Relaxed surfaces of HfNa2B2O6 (R-3)

Miller indices refer to the conventional cell with roughly a = 5.1 Å, c = 15.9 Å. A slab's termination, or an adsorbate's site, needn't be the most stable one. Unless it was free, the lattice is the bulk crystal's, which may come from another functional.

A (0001) slab (4 B, 2 Hf, 4 Na and 12 O atoms), relaxed in r2SCAN+rVV10:
22
Lattice="5.0458 0 0 -2.5229 4.3698 0 0 0 24.914" pbc="T T F"
Na 0 0 7.809
O 2.915 0.145 8.481
B 2.523 1.457 8.501
O 1.191 1.773 8.481
O 3.462 2.452 8.481
Hf 0 2.913 9.71
B 0 0 10.981
O -0.396 1.318 10.986
O 1.58 3.368 10.986
O -1.184 4.054 10.986
Na 2.523 1.457 11.958
Na 0 2.913 12.956
B 0 0 13.933
O 3.707 0.316 13.928
O 0.943 1.002 13.928
O 2.919 3.052 13.928
Hf 2.523 1.457 15.204
O -0.939 1.918 16.433
O 1.331 2.597 16.433
B 0 2.913 16.413
O -0.392 4.224 16.433
Na 0 0 17.105

A (0001) slab (6 B, 3 Hf, 6 Na and 18 O atoms), relaxed in r2SCAN+rVV10 with the first 13 atoms held:
33
Lattice="5.0458 0 0 -2.5229 4.3698 0 0 0 30.3792" pbc="T T F"
Na 2.523 1.457 11.949
Na 0 2.913 12.965
B 0 0 13.941
O 3.707 0.317 13.927
O 0.944 1.001 13.927
O 2.918 3.052 13.927
Hf 2.523 1.457 15.19
B 0 2.913 16.438
O -0.944 1.912 16.453
O 1.339 2.596 16.453
O -0.395 4.231 16.453
Na 0 0 17.414
Na 2.523 1.457 18.43
Na 0 0 7.809
O 2.915 0.145 8.481
B 2.523 1.457 8.501
O 1.191 1.773 8.481
O 3.462 2.452 8.481
Hf 0 2.913 9.71
B 0 0 10.981
O -0.396 1.318 10.986
O 1.58 3.368 10.986
O -1.184 4.054 10.986
O 0.396 1.596 19.394
B 0 2.913 19.398
O -1.339 3.229 19.394
O 0.943 3.915 19.394
Hf 0 0 20.669
O 1.583 0.462 21.898
O 3.854 1.141 21.898
B 2.523 1.457 21.878
O 2.131 2.768 21.898
Na 0 2.913 22.571
